Relaxed surfaces of TaTi3Si4 (Pm)

Miller indices refer to the conventional cell with roughly a = 6.6 Å, b = 3.6 Å, c = 5.0 Å, beta = 90.2°. A slab's termination, or an adsorbate's site, needn't be the most stable one. Unless it was free, the lattice is the bulk crystal's, which may come from another functional.

A (210) slab (16 Si, 4 Ta and 12 Ti atoms), relaxed in RPBE with the first 16 atoms held:
32
Lattice="5.0461 0 0 0.0162 9.8816 0 0 0 23.0811" pbc="T T F"
Si 3.3 0.178 6.086
Si 4.307 5.125 6.098
Ti 3.156 2.708 6.489
Ti 4.48 7.679 6.519
Si 1.901 8.24 6.721
Si 0.692 3.329 6.757
Ta 0.68 0.714 6.949
Ti 1.884 5.658 6.91
Si 4.315 2.378 8.667
Si 3.267 7.306 8.653
Ti 3.179 0.025 8.8
Ti 4.424 4.979 8.815
Ti 1.885 2.938 9.299
Ta 0.667 7.881 9.302
Si 1.84 5.519 9.424
Si 0.74 0.624 9.476
Si 3.302 4.558 11.076
Si 4.306 9.509 11.096
Ti 4.449 2.218 11.319
Ti 3.184 7.143 11.294
Ti 1.87 0.184 11.761
Ta 0.689 5.145 11.758
Si 1.917 2.774 11.852
Si 0.691 7.759 11.921
Ti 3.218 4.424 13.623
Ti 4.414 9.399 13.64
Si 4.391 6.781 13.829
Si 3.203 1.842 13.865
Ta 0.629 2.434 13.965
Ti 1.921 7.368 14.049
Si 1.758 0.042 14.478
Si 0.796 4.975 14.484

A (210) slab (16 Si, 4 Ta and 12 Ti atoms), relaxed in RPBE with the first 16 atoms held:
32
Lattice="5.0461 0 0 0.0162 9.8816 0 0 0 23.0811" pbc="T T F"
Si 1.757 0.018 6.1
Si 0.781 4.952 6.092
Ti 1.923 7.341 6.511
Ta 0.611 2.408 6.587
Si 3.189 1.819 6.726
Si 4.391 6.761 6.772
Ti 3.203 4.404 6.944
Ti 4.416 9.381 6.933
Si 1.84 2.754 8.704
Si 0.756 7.74 8.653
Ti 1.885 0.172 8.83
Ta 0.667 5.116 8.827
Ti 4.424 2.213 9.314
Ti 3.195 7.141 9.329
Si 3.267 4.54 9.476
Si 4.331 9.494 9.461
Si 0.76 0.607 11.07
Si 1.811 5.501 11.135
Ti 1.888 2.935 11.316
Ta 0.657 7.873 11.315
Ti 3.179 -0.001 11.787
Ti 4.407 4.953 11.773
Si 4.38 2.356 11.905
Si 3.206 7.285 11.921
Ta 0.686 0.691 13.617
Ti 1.874 5.635 13.661
Si 0.695 3.306 13.838
Si 1.891 8.216 13.876
Ti 4.47 7.651 14.042
Ti 3.161 2.68 14.07
Si 3.304 0.154 14.491
Si 4.297 5.099 14.481

A (210) slab with H added as an adsorbate (1 H, 32 Si, 8 Ta and 24 Ti atoms), relaxed in RPBE with the first 32 atoms held:
65
Lattice="-10.0921 0 0 5.0299 -9.8816 0 0 0 23.0811" pbc="T T F"
Si -1.762 -9.703 6.086
Si 3.284 -9.703 6.086
Si -5.802 -4.757 6.098
Si -0.756 -4.757 6.098
Ti -1.906 -7.174 6.489
Ti 3.14 -7.174 6.489
Ti -5.628 -2.203 6.519
Ti -0.582 -2.203 6.519
Si -8.208 -1.641 6.721
Si -3.162 -1.641 6.721
Si -4.37 -6.553 6.757
Si 0.676 -6.553 6.757
Ta -4.382 -9.167 6.949
Ta 0.664 -9.167 6.949
Ti -3.179 -4.224 6.91
Ti 1.867 -4.224 6.91
Si -5.793 -7.504 8.667
Si -0.747 -7.504 8.667
Si -6.841 -2.576 8.653
Si -1.795 -2.576 8.653
Ti -1.884 -9.857 8.8
Ti 3.163 -9.857 8.8
Ti -5.685 -4.903 8.815
Ti -0.639 -4.903 8.815
Ti -3.177 -6.944 9.299
Ti 1.869 -6.944 9.299
Ta -4.395 -2 9.302
Ta 0.651 -2 9.302
Si -3.222 -4.362 9.424
Si 1.824 -4.362 9.424
Si -4.323 -9.257 9.476
Si 0.723 -9.257 9.476
Si -6.803 -5.328 11.076
Si -1.762 -5.324 11.078
Si -5.801 -0.377 11.093
Si -0.759 -0.37 11.107
Ti -5.664 -7.669 11.329
Ti -0.618 -7.663 11.32
Ti -6.915 -2.744 11.297
Ti -1.874 -2.736 11.306
Ta 0.682 -4.743 11.746
Ti -3.188 -9.697 11.755
Ti 1.846 -9.697 11.766
Ta -4.373 -4.733 11.758
Si -3.152 -7.106 11.854
Si 1.902 -7.112 11.854
Si -4.367 -2.121 11.935
Si 0.674 -2.124 11.909
Ti -6.89 -5.451 13.627
Ti -1.848 -5.455 13.627
Ti -5.729 -0.487 13.633
Ti -0.699 -0.52 13.665
Si -5.728 -3.097 13.843
Si -0.654 -3.145 13.767
Si -1.883 -8.042 13.87
Si 3.169 -8.035 13.891
Ta -4.451 -7.445 13.964
Ta 0.582 -7.426 13.951
Ti -8.195 -2.527 14.034
Ti -3.119 -2.471 14.076
Si -3.341 -9.846 14.467
Si 1.657 -9.784 14.464
Si -4.268 -4.894 14.481
Si 0.784 -4.898 14.496
H -1.544 -1.787 14.848

A (210) slab with H added as an adsorbate (1 H, 32 Si, 8 Ta and 24 Ti atoms), relaxed in RPBE with the first 32 atoms held:
65
Lattice="-10.0921 0 0 5.0299 -9.8816 0 0 0 23.0811" pbc="T T F"
Si -3.305 -9.864 6.1
Si 1.741 -9.864 6.1
Si -4.281 -4.929 6.092
Si 0.765 -4.929 6.092
Ti -8.185 -2.541 6.511
Ti -3.139 -2.541 6.511
Ta -4.451 -7.474 6.587
Ta 0.595 -7.474 6.587
Si -1.874 -8.062 6.726
Si 3.172 -8.062 6.726
Si -5.717 -3.121 6.772
Si -0.671 -3.121 6.772
Ti -6.905 -5.478 6.944
Ti -1.859 -5.478 6.944
Ti -5.693 -0.501 6.933
Ti -0.647 -0.501 6.933
Si -3.222 -7.128 8.704
Si 1.824 -7.128 8.704
Si -4.306 -2.141 8.653
Si 0.74 -2.141 8.653
Ti -3.177 -9.709 8.83
Ti 1.869 -9.709 8.83
Ta -4.395 -4.766 8.827
Ta 0.651 -4.766 8.827
Ti -5.685 -7.668 9.314
Ti -0.639 -7.668 9.314
Ti -6.913 -2.741 9.329
Ti -1.867 -2.741 9.329
Si -6.841 -5.341 9.476
Si -1.795 -5.341 9.476
Si -5.777 -0.388 9.461
Si -0.731 -0.388 9.461
Si -4.304 -9.274 11.07
Si 0.746 -9.269 11.072
Si -3.246 -4.374 11.131
Si 1.796 -4.378 11.134
Ti -3.179 -6.945 11.317
Ti 1.87 -6.938 11.32
Ta -4.402 -2.003 11.317
Ta 0.639 -2.009 11.315
Ti 3.165 -9.879 11.785
Ti -5.693 -4.928 11.766
Ti -0.656 -4.926 11.773
Ti -6.912 -0.001 11.788
Si -5.732 -7.523 11.904
Si -0.688 -7.522 11.906
Si -6.899 -2.597 11.912
Si -1.854 -2.592 11.925
Ta -4.377 -9.184 13.614
Ta 0.672 -9.189 13.62
Ti -3.212 -4.225 13.658
Ti 1.842 -4.225 13.664
Si -4.373 -6.57 13.842
Si 0.684 -6.581 13.843
Si -8.205 -1.639 13.834
Si -3.176 -1.66 13.879
Ti -5.642 -2.23 14.038
Ti -1.914 -7.237 14.068
Ti 3.146 -7.206 14.071
Ti -0.587 -2.272 14.063
Si -0.873 -4.853 14.442
Si -1.753 -9.739 14.501
Si 3.293 -9.737 14.49
Si -5.832 -4.784 14.478
H 0.404 -3.707 14.931

A (210) slab with H added as an adsorbate (1 H, 32 Si, 8 Ta and 24 Ti atoms), relaxed in RPBE with the first 32 atoms held:
65
Lattice="-10.0921 0 0 5.0299 -9.8816 0 0 0 23.0811" pbc="T T F"
Si -1.762 -9.703 6.086
Si 3.284 -9.703 6.086
Si -5.802 -4.757 6.098
Si -0.756 -4.757 6.098
Ti -1.906 -7.174 6.489
Ti 3.14 -7.174 6.489
Ti -5.628 -2.203 6.519
Ti -0.582 -2.203 6.519
Si -8.208 -1.641 6.721
Si -3.162 -1.641 6.721
Si -4.37 -6.553 6.757
Si 0.676 -6.553 6.757
Ta -4.382 -9.167 6.949
Ta 0.664 -9.167 6.949
Ti -3.179 -4.224 6.91
Ti 1.867 -4.224 6.91
Si -5.793 -7.504 8.667
Si -0.747 -7.504 8.667
Si -6.841 -2.576 8.653
Si -1.795 -2.576 8.653
Ti -1.884 -9.857 8.8
Ti 3.163 -9.857 8.8
Ti -5.685 -4.903 8.815
Ti -0.639 -4.903 8.815
Ti -3.177 -6.944 9.299
Ti 1.869 -6.944 9.299
Ta -4.395 -2 9.302
Ta 0.651 -2 9.302
Si -3.222 -4.362 9.424
Si 1.824 -4.362 9.424
Si -4.323 -9.257 9.476
Si 0.723 -9.257 9.476
Si -6.806 -5.328 11.077
Si -1.763 -5.324 11.075
Si -5.799 -0.377 11.095
Si -0.759 -0.373 11.099
Ti -5.662 -7.67 11.328
Ti -0.617 -7.662 11.32
Ti -6.918 -2.742 11.297
Ti -1.877 -2.738 11.296
Ti -3.186 -9.696 11.755
Ti 1.85 -9.701 11.77
Ta -4.371 -4.737 11.755
Ta 0.673 -4.734 11.756
Si -3.149 -7.108 11.853
Si 1.898 -7.11 11.852
Si -4.369 -2.127 11.928
Si 0.677 -2.121 11.913
Ti -6.89 -5.451 13.628
Ti -1.844 -5.46 13.62
Ti -5.72 -0.497 13.639
Ti -0.677 -0.506 13.649
Si -5.722 -3.101 13.837
Si -0.658 -3.13 13.788
Si -1.873 -8.044 13.866
Si 3.181 -8.032 13.876
Ta -4.441 -7.445 13.966
Ta 0.589 -7.417 13.957
Ti -8.191 -2.515 14.044
Ti -3.129 -2.463 14.073
Si 1.645 -9.779 14.44
Si -3.329 -9.84 14.473
Si -4.263 -4.895 14.48
Si 0.787 -4.895 14.496
H -2.044 -1.115 14.919

A (210) slab with H added as an adsorbate (1 H, 32 Si, 8 Ta and 24 Ti atoms), relaxed in RPBE with the first 32 atoms held:
65
Lattice="-10.0921 0 0 5.0299 -9.8816 0 0 0 23.0811" pbc="T T F"
Si -1.762 -9.703 6.086
Si 3.284 -9.703 6.086
Si -5.802 -4.757 6.098
Si -0.756 -4.757 6.098
Ti -1.906 -7.174 6.489
Ti 3.14 -7.174 6.489
Ti -5.628 -2.203 6.519
Ti -0.582 -2.203 6.519
Si -8.208 -1.641 6.721
Si -3.162 -1.641 6.721
Si -4.37 -6.553 6.757
Si 0.676 -6.553 6.757
Ta -4.382 -9.167 6.949
Ta 0.664 -9.167 6.949
Ti -3.179 -4.224 6.91
Ti 1.867 -4.224 6.91
Si -5.793 -7.504 8.667
Si -0.747 -7.504 8.667
Si -6.841 -2.576 8.653
Si -1.795 -2.576 8.653
Ti -1.884 -9.857 8.8
Ti 3.163 -9.857 8.8
Ti -5.685 -4.903 8.815
Ti -0.639 -4.903 8.815
Ti -3.177 -6.944 9.299
Ti 1.869 -6.944 9.299
Ta -4.395 -2 9.302
Ta 0.651 -2 9.302
Si -3.222 -4.362 9.424
Si 1.824 -4.362 9.424
Si -4.323 -9.257 9.476
Si 0.723 -9.257 9.476
Si -6.81 -5.319 11.076
Si -1.768 -5.327 11.079
Si -5.804 -0.37 11.094
Si -0.755 -0.367 11.097
Ti -5.676 -7.66 11.279
Ti -0.618 -7.661 11.322
Ti -6.923 -2.736 11.291
Ti -1.874 -2.738 11.296
Ti -3.195 -9.685 11.764
Ti 1.859 -9.692 11.761
Ta -4.38 -4.735 11.769
Ta 0.668 -4.734 11.76
Si -3.158 -7.106 11.888
Si 1.897 -7.104 11.853
Si -4.368 -2.118 11.918
Si 0.678 -2.119 11.921
Ti -6.884 -5.453 13.621
Ti -1.834 -5.439 13.625
Ti -5.698 -0.477 13.636
Ti -0.641 -0.476 13.637
Si 3.195 -8.043 13.833
Si -5.714 -3.094 13.817
Si -0.67 -3.089 13.834
Si -1.848 -8.036 13.856
Ta 0.62 -7.433 13.978
Ti -8.18 -2.496 14.05
Ta -4.422 -7.416 14.11
Ti -3.143 -2.504 14.052
Si -3.287 -9.844 14.477
Si 1.743 -9.83 14.477
Si -4.259 -4.869 14.511
Si 0.783 -4.894 14.487
H -4.119 -7.389 15.891
